Relaxed structures from a DFT study of Ti(NH2)F3 adsorbed on N/Ti-terminated TiN(100)

They can include metastable forms and reference structures, such as a clean host or a free molecule. Learned potentials proposed many of the starting structures, and made any amorphous part.

A slab (F3H2N49Ti49), relaxed in rev-vdW-DF2 with the first 48 atoms held:
103
Lattice="10.7848 0 0 -4.148 9.9552 0 0 0 25" pbc="T T F"
N 0.01 0 6
Ti 2.084 0.415 6
N 4.158 0.83 6
Ti 6.232 1.244 6
N 8.306 1.659 6
Ti -0.405 2.074 6
N 1.669 2.489 6
Ti 3.743 2.904 6
N 5.817 3.318 6
Ti 7.891 3.733 6
N -0.82 4.148 6
Ti 1.254 4.563 6
N 3.328 4.978 6
Ti 5.402 5.392 6
N 7.476 5.807 6
Ti -1.234 6.222 6
N 0.84 6.637 6
Ti 2.914 7.052 6
N 4.988 7.466 6
Ti 7.062 7.881 6
N -1.649 8.296 6
Ti 0.425 8.711 6
N 2.499 9.126 6
Ti 4.573 9.54 6
Ti 0.01 0 8.115
N 2.084 0.415 8.115
Ti 4.158 0.83 8.115
N 6.232 1.244 8.115
Ti 8.306 1.659 8.115
N -0.405 2.074 8.115
Ti 1.669 2.489 8.115
N 3.743 2.904 8.115
Ti 5.817 3.318 8.115
N 7.891 3.733 8.115
Ti -0.82 4.148 8.115
N 1.254 4.563 8.115
Ti 3.328 4.978 8.115
N 5.402 5.392 8.115
Ti 7.476 5.807 8.115
N -1.234 6.222 8.115
Ti 0.84 6.637 8.115
N 2.914 7.052 8.115
Ti 4.988 7.466 8.115
N 7.062 7.881 8.115
Ti -1.649 8.296 8.115
N 0.425 8.711 8.115
Ti 2.499 9.126 8.115
N 4.573 9.54 8.115
Ti 2.086 0.394 10.223
N 4.158 0.828 10.239
Ti 6.232 1.243 10.211
N 8.306 1.662 10.24
Ti -0.406 2.097 10.223
N 1.669 2.489 10.239
Ti 3.736 2.906 10.208
N 5.819 3.319 10.239
Ti 7.904 3.762 10.229
Ti 1.226 4.579 10.222
N 3.329 4.977 10.239
Ti 5.43 5.401 10.224
N 7.479 5.808 10.247
Ti 2.895 7.046 10.221
N 4.99 7.466 10.239
Ti 7.089 7.856 10.229
Ti 0.411 8.691 10.223
N 2.498 9.125 10.238
Ti 4.579 9.536 10.209
N -4.138 9.953 10.241
N -0.82 4.149 10.255
Ti -1.24 6.22 10.34
N 0.838 6.636 10.253
N -1.65 8.295 10.255
Ti 10.778 0.009 12.226
Ti 4.171 0.839 12.226
Ti 8.293 1.647 12.226
Ti 1.687 2.481 12.226
Ti 5.809 3.3 12.223
Ti 3.343 4.963 12.223
Ti 4.969 7.48 12.223
Ti 2.504 9.144 12.226
Ti -0.802 4.059 12.34
N 1.275 4.55 12.342
Ti 0.938 6.658 12.337
Ti -1.664 8.385 12.34
N 0.44 8.732 12.346
N 2.083 0.435 12.373
N 6.231 1.245 12.38
N -0.403 2.053 12.373
N 3.746 2.902 12.376
N 7.876 3.711 12.36
N 5.375 5.384 12.37
Ti 7.391 5.789 12.375
N -1.231 6.223 12.39
N 2.937 7.059 12.371
N 7.041 7.895 12.357
N 4.57 9.543 12.376
Ti -1.189 6.231 14.276
F -0.849 4.325 14.466
F 0.716 6.612 14.462
F -1.607 8.121 14.466
N 7.602 5.829 14.576
H 7.363 4.932 15.005
H 7.031 6.56 15.008

A slab (F3H2N49Ti49), relaxed in rev-vdW-DF2 with the first 48 atoms held:
103
Lattice="10.7848 0 0 -4.148 9.9552 0 0 0 25" pbc="T T F"
N 0.01 0 6
Ti 2.084 0.415 6
N 4.158 0.83 6
Ti 6.232 1.244 6
N 8.306 1.659 6
Ti -0.405 2.074 6
N 1.669 2.489 6
Ti 3.743 2.904 6
N 5.817 3.318 6
Ti 7.891 3.733 6
N -0.82 4.148 6
Ti 1.254 4.563 6
N 3.328 4.978 6
Ti 5.402 5.392 6
N 7.476 5.807 6
Ti -1.234 6.222 6
N 0.84 6.637 6
Ti 2.914 7.052 6
N 4.988 7.466 6
Ti 7.062 7.881 6
N -1.649 8.296 6
Ti 0.425 8.711 6
N 2.499 9.126 6
Ti 4.573 9.54 6
Ti 0.01 0 8.115
N 2.084 0.415 8.115
Ti 4.158 0.83 8.115
N 6.232 1.244 8.115
Ti 8.306 1.659 8.115
N -0.405 2.074 8.115
Ti 1.669 2.489 8.115
N 3.743 2.904 8.115
Ti 5.817 3.318 8.115
N 7.891 3.733 8.115
Ti -0.82 4.148 8.115
N 1.254 4.563 8.115
Ti 3.328 4.978 8.115
N 5.402 5.392 8.115
Ti 7.476 5.807 8.115
N -1.234 6.222 8.115
Ti 0.84 6.637 8.115
N 2.914 7.052 8.115
Ti 4.988 7.466 8.115
N 7.062 7.881 8.115
Ti -1.649 8.296 8.115
N 0.425 8.711 8.115
Ti 2.499 9.126 8.115
N 4.573 9.54 8.115
N 0.01 0 10.239
Ti 2.111 0.423 10.224
N 4.16 0.83 10.247
Ti -0.424 2.068 10.221
N 1.671 2.489 10.239
Ti 3.771 2.879 10.229
Ti 7.877 3.712 10.223
N -0.82 4.148 10.238
Ti 1.26 4.559 10.208
N 3.328 4.976 10.24
Ti 5.404 5.371 10.223
N 7.476 5.806 10.239
Ti -1.234 6.221 10.211
N 0.839 6.639 10.24
Ti 2.912 7.074 10.223
N 4.987 7.467 10.239
Ti 7.055 7.884 10.208
N -1.648 8.297 10.238
Ti 0.437 8.739 10.229
Ti 4.545 9.557 10.222
Ti 6.227 1.243 10.339
N 8.305 1.658 10.252
N 5.817 3.317 10.255
N 2.498 9.127 10.255
Ti 1.651 2.502 12.223
Ti -0.815 4.167 12.226
Ti 3.311 4.987 12.226
Ti 7.49 5.817 12.226
Ti 0.826 6.625 12.227
Ti 5.005 7.458 12.226
Ti -1.658 8.277 12.223
Ti -4.124 9.941 12.223
Ti 8.405 1.681 12.337
Ti 5.802 3.408 12.34
N 7.906 3.754 12.346
Ti 2.517 9.037 12.34
N 4.593 9.527 12.342
N 2.057 0.406 12.37
Ti 4.073 0.811 12.375
N 6.236 1.245 12.39
N -0.381 2.082 12.371
N 3.723 2.917 12.357
N 1.252 4.565 12.376
N 5.401 5.413 12.373
N -1.235 6.222 12.38
N 2.915 7.03 12.373
N 7.064 7.879 12.376
N 0.409 8.689 12.361
Ti 6.279 1.253 14.276
F 8.184 1.635 14.463
F 5.86 3.142 14.466
F 2.47 9.303 14.467
N 4.284 0.852 14.575
H 3.716 1.584 15.008
H -0.103 9.911 15.005
